Relaxed point defects in CaCo7Al16O32 (P-43m)

Each is one defect in a periodic cell, named by the atoms that it adds and removes. Nearby atoms may have rearranged, and its site needn't be the most stable one. Unless it was free, the lattice is the bulk crystal's, which may come from another functional.

One O vacancy (Al32Ca2Co14O63, net moment 6 μB), relaxed in r2SCAN+U:
111
Lattice="-8.1497 -8.1497 0 0 8.1497 8.1497 -8.1497 0 -8.1497" pbc="T T T"
Co -14.245 -6.095 -6.11
Co -10.184 -2.034 -6.085
Al -11.207 -5.082 -5.096
Al -13.232 -3.057 -5.096
Al -7.094 -1.028 -5.052
Al -9.177 1.056 -5.052
O -13.116 -4.966 -4.971
O -11.323 -3.173 -4.976
O -9.028 -0.878 -4.959
O -7.232 0.918 -4.952
Co -12.222 -8.142 -4.068
Co -16.291 -4.072 -4.068
Co -8.15 -4.074 -4.073
Co -12.224 0 -4.073
O -11.311 -4.96 -3.194
O -13.11 -3.161 -3.194
Al -13.206 -5.057 -3.067
Al -11.204 -3.054 -3.061
Al -9.182 -1.032 -3.061
O -7.234 -0.868 -3.133
O -9.018 0.916 -3.133
Al -7.082 1.068 -3.056
O -9.298 -2.952 -2.954
O -11.102 -1.149 -2.954
O -5.152 1.2 -2.916
O -6.95 2.998 -2.916
Co -10.205 -6.097 -2.047
Co -14.247 -2.055 -2.047
Co -6.092 -2.061 -2.04
Co -10.21 2.058 -2.04
O -9.376 -1.226 -1.195
O -6.861 1.289 -1.171
O -11.143 -2.994 -1.148
Al -7.112 -5.071 -1.041
Al -9.212 -3.092 -1.03
Al -11.241 -1.062 -1.03
Al -3.074 -1.049 -1.034
Al -13.221 1.038 -1.041
Al -5.023 1.043 -1.009
Al -7.107 3.126 -1.009
Al -9.199 5.076 -1.034
O -9.045 -4.989 -0.898
O -7.258 -3.169 -0.896
O -13.139 -0.895 -0.898
O -4.978 -0.89 -0.892
O -11.318 0.891 -0.896
O -3.138 0.877 -0.883
O -9.04 3.172 -0.892
O -7.273 5.011 -0.883
Co -4.266 3.884 -0.188
Co -4.078 -4.078 -0.001
Ca -8.13 0.019 -0.032
Ca 0 0 0.001
O -7.256 -4.983 0.894
O -9.047 -3.172 0.896
O -11.322 -0.898 0.896
O -3.159 -0.902 0.903
O -13.133 0.893 0.894
O -4.967 0.881 0.916
O -7.269 3.183 0.916
O -9.051 4.991 0.903
Al -9.208 -5.066 1.034
Al -7.117 -3.08 1.036
Al -13.215 -1.058 1.034
Al -5.066 -1.044 1.045
Al -11.23 1.033 1.036
Al -9.194 3.083 1.045
Al -3.067 1.042 1.055
O -2.988 2.962 1.125
Al -7.108 5.083 1.055
O -5.188 5.162 1.125
O -5.192 -2.959 1.15
O -6.942 -1.21 1.207
O -9.36 1.208 1.207
O -1.204 1.218 1.23
O -11.108 2.958 1.15
O -6.931 6.945 1.23
Co -10.204 -2.054 2.039
Co -6.097 2.053 2.039
O -6.995 -2.961 2.957
O -5.191 -1.153 2.958
O -11.11 1.155 2.957
O -2.948 1.157 2.972
O -9.302 2.959 2.958
O -1.156 2.971 2.961
Al -3.071 3.069 3.045
Al -5.08 5.078 3.045
O -6.992 5.201 2.972
O -5.179 6.994 2.961
Al -7.114 -1.039 3.075
Al -9.188 1.036 3.075
O -9.049 -0.899 3.166
O -7.253 0.896 3.163
O -4.974 3.176 3.179
O -3.18 4.969 3.177
O -7.254 -0.899 4.981
O -9.049 0.896 4.981
O -3.181 3.179 4.966
O -4.97 4.968 4.966
Al -9.191 -1.041 5.067
Al -7.111 1.039 5.067
Al -5.088 3.062 5.083
Al -3.066 5.084 5.081
O -5.191 1.153 5.188
O -6.997 2.959 5.188
O -1.155 5.187 5.191
O -2.963 6.995 5.191
O -6.937 1.213 6.933
O -1.215 6.934 6.933
O -5.191 2.959 6.994
O -2.963 5.187 6.995
